Relaxed structures from a DFT study of Hf on Ru's site in Ru (P63/mmc)

They can include metastable forms and reference structures, such as a clean host or a free molecule. Learned potentials proposed many of the starting structures, and made any amorphous part.

A periodic cell (HfRu215), relaxed in r2SCAN:
216
Lattice="12.1703 -7.0265 0 0 -14.0531 0 0 0 -17.0541" pbc="T T T"
Ru 5.41 -17.175 -15.988
Ru 8.115 -17.177 -15.988
Ru 10.784 -17.134 -15.988
Ru 4.055 -14.833 -15.988
Ru 6.761 -14.836 -15.988
Ru 9.465 -14.824 -15.988
Hf 0 -12.492 -15.988
Ru 2.758 -12.484 -15.988
Ru 5.418 -12.496 -15.988
Ru 8.114 -12.492 -15.988
Ru 10.82 -12.491 -15.988
Ru 4.055 -10.151 -15.988
Ru 9.458 -10.155 -15.988
Ru 1.386 -10.107 -15.988
Ru 6.76 -10.148 -15.988
Ru 10.798 -7.858 -15.988
Ru 0 -7.809 -15.988
Ru 2.705 -7.798 -15.988
Ru 5.409 -7.809 -15.988
Ru 8.115 -7.806 -15.988
Ru 1.35 -5.465 -15.988
Ru 4.057 -5.465 -15.988
Ru 6.753 -5.469 -15.988
Ru 9.412 -5.457 -15.988
Ru 0 -3.121 -15.988
Ru 2.712 -3.128 -15.988
Ru 1.372 -0.831 -15.988
Ru 9.474 -17.962 -13.857
Ru 5.408 -15.614 -13.856
Ru 8.113 -15.615 -13.855
Ru 6.769 -13.275 -13.854
Ru 9.464 -13.264 -13.854
Ru 2.696 -10.935 -13.857
Ru 5.409 -10.93 -13.855
Ru 8.107 -10.936 -13.854
Ru 10.818 -10.93 -13.855
Ru 4.057 -8.588 -13.855
Ru 6.762 -8.587 -13.856
Ru 0 -6.247 -13.856
Ru 2.706 -6.238 -13.854
Ru 5.401 -6.248 -13.854
Ru 1.352 -3.904 -13.855
Ru 4.063 -3.909 -13.854
Ru 6.761 -3.903 -13.855
Ru 0 -1.551 -13.857
Ru 10.814 -15.609 -13.847
Ru 1.383 -13.29 -13.801
Ru 4.064 -13.272 -13.847
Ru 0 -10.894 -13.801
Ru 1.356 -8.582 -13.847
Ru 9.463 -8.594 -13.847
Ru 10.787 -6.264 -13.801
Ru 8.107 -6.245 -13.847
Ru 2.708 -1.568 -13.847
Ru 9.454 -19.509 -11.706
Ru 5.409 -17.174 -11.724
Ru 8.114 -17.176 -11.725
Ru 10.805 -17.171 -11.706
Ru 4.058 -14.835 -11.72
Ru 6.76 -14.835 -11.724
Ru 9.463 -14.83 -11.721
Ru 0 -12.492 -11.733
Ru 2.716 -12.483 -11.706
Ru 5.414 -12.492 -11.721
Ru 8.114 -12.492 -11.723
Ru 10.82 -12.492 -11.724
Ru 9.463 -10.154 -11.721
Ru 1.366 -10.144 -11.706
Ru 4.056 -10.15 -11.725
Ru 6.761 -10.148 -11.724
Ru 0 -7.806 -11.72
Ru 2.707 -7.803 -11.721
Ru 5.411 -7.808 -11.724
Ru 8.112 -7.808 -11.72
Ru 10.82 -7.822 -11.706
Ru 1.351 -5.466 -11.724
Ru 4.057 -5.465 -11.723
Ru 6.756 -5.465 -11.721
Ru 0 -3.122 -11.725
Ru 2.707 -3.127 -11.721
Ru 1.35 -0.795 -11.706
Ru 9.465 -17.956 -9.592
Ru 5.41 -15.615 -9.591
Ru 8.113 -15.614 -9.592
Ru 10.817 -15.61 -9.588
Ru 1.353 -13.273 -9.591
Ru 4.061 -13.273 -9.588
Ru 6.762 -13.273 -9.591
Ru 9.466 -13.271 -9.591
Ru 0 -10.929 -9.591
Ru 2.705 -10.93 -9.592
Ru 5.41 -10.93 -9.592
Ru 8.112 -10.931 -9.591
Ru 10.818 -10.931 -9.592
Ru 1.354 -8.584 -9.588
Ru 4.057 -8.588 -9.592
Ru 6.76 -8.589 -9.591
Ru 9.463 -8.592 -9.588
Ru 0 -6.245 -9.591
Ru 2.704 -6.244 -9.591
Ru 5.408 -6.247 -9.591
Ru 8.109 -6.247 -9.588
Ru 10.817 -6.246 -9.591
Ru 1.352 -3.904 -9.592
Ru 4.058 -3.904 -9.591
Ru 6.761 -3.903 -9.592
Ru 0 -1.562 -9.592
Ru 2.708 -1.565 -9.588
Ru 8.113 -17.176 -7.461
Ru 10.816 -17.176 -7.461
Ru 4.058 -14.835 -7.461
Ru 6.761 -14.834 -7.461
Ru 9.465 -14.833 -7.461
Ru 0 -12.492 -7.461
Ru 2.706 -12.49 -7.461
Ru 5.41 -12.492 -7.461
Ru 8.114 -12.492 -7.461
Ru 10.818 -12.491 -7.461
Ru 9.465 -10.151 -7.461
Ru 1.354 -10.149 -7.461
Ru 4.057 -10.149 -7.461
Ru 6.761 -10.149 -7.461
Ru 0 -7.806 -7.461
Ru 2.705 -7.806 -7.461
Ru 5.409 -7.808 -7.461
Ru 8.112 -7.808 -7.461
Ru 10.819 -7.809 -7.461
Ru 1.352 -5.465 -7.461
Ru 4.057 -5.465 -7.461
Ru 6.76 -5.465 -7.461
Ru 9.464 -5.463 -7.461
Ru 0 -3.123 -7.461
Ru 2.705 -3.124 -7.461
Ru 5.409 -3.123 -7.461
Ru 1.351 -0.783 -7.461
Ru 9.465 -17.956 -5.33
Ru 5.41 -15.615 -5.331
Ru 8.113 -15.614 -5.33
Ru 10.817 -15.61 -5.335
Ru 1.353 -13.273 -5.331
Ru 4.061 -13.273 -5.335
Ru 6.762 -13.273 -5.331
Ru 9.466 -13.271 -5.331
Ru 0 -10.929 -5.331
Ru 2.705 -10.93 -5.33
Ru 5.41 -10.93 -5.33
Ru 8.112 -10.931 -5.331
Ru 10.818 -10.931 -5.33
Ru 1.354 -8.584 -5.335
Ru 4.057 -8.588 -5.33
Ru 6.76 -8.589 -5.331
Ru 9.463 -8.592 -5.335
Ru 0 -6.245 -5.331
Ru 2.704 -6.244 -5.331
Ru 5.408 -6.247 -5.331
Ru 8.109 -6.247 -5.335
Ru 10.817 -6.246 -5.331
Ru 1.352 -3.904 -5.33
Ru 4.058 -3.904 -5.331
Ru 6.761 -3.903 -5.33
Ru 0 -1.562 -5.33
Ru 2.708 -1.565 -5.335
Ru 9.454 -19.509 -3.216
Ru 5.409 -17.174 -3.199
Ru 8.114 -17.176 -3.197
Ru 10.805 -17.171 -3.216
Ru 4.058 -14.835 -3.202
Ru 6.76 -14.835 -3.199
Ru 9.463 -14.83 -3.201
Ru 0 -12.492 -3.19
Ru 2.716 -12.483 -3.216
Ru 5.414 -12.492 -3.201
Ru 8.114 -12.492 -3.199
Ru 10.82 -12.492 -3.199
Ru 9.463 -10.154 -3.201
Ru 1.366 -10.144 -3.216
Ru 4.056 -10.15 -3.197
Ru 6.761 -10.148 -3.199
Ru 0 -7.806 -3.202
Ru 2.707 -7.803 -3.201
Ru 5.411 -7.808 -3.199
Ru 8.112 -7.808 -3.202
Ru 10.82 -7.822 -3.216
Ru 1.351 -5.466 -3.199
Ru 4.057 -5.465 -3.199
Ru 6.756 -5.465 -3.201
Ru 0 -3.122 -3.197
Ru 2.707 -3.127 -3.201
Ru 1.35 -0.795 -3.216
Ru 9.474 -17.962 -1.065
Ru 5.408 -15.614 -1.067
Ru 8.113 -15.615 -1.068
Ru 10.814 -15.609 -1.075
Ru 1.383 -13.29 -1.121
Ru 4.064 -13.272 -1.075
Ru 6.769 -13.275 -1.068
Ru 9.464 -13.264 -1.068
Ru 0 -10.894 -1.121
Ru 2.696 -10.935 -1.065
Ru 5.409 -10.93 -1.068
Ru 8.107 -10.936 -1.068
Ru 10.818 -10.93 -1.068
Ru 1.356 -8.582 -1.075
Ru 4.057 -8.588 -1.068
Ru 6.762 -8.587 -1.067
Ru 9.463 -8.594 -1.075
Ru 10.787 -6.264 -1.121
Ru 0 -6.247 -1.067
Ru 2.706 -6.238 -1.068
Ru 5.401 -6.248 -1.068
Ru 8.107 -6.245 -1.075
Ru 1.352 -3.904 -1.068
Ru 4.063 -3.909 -1.068
Ru 6.761 -3.903 -1.068
Ru 0 -1.551 -1.065
Ru 2.708 -1.568 -1.075
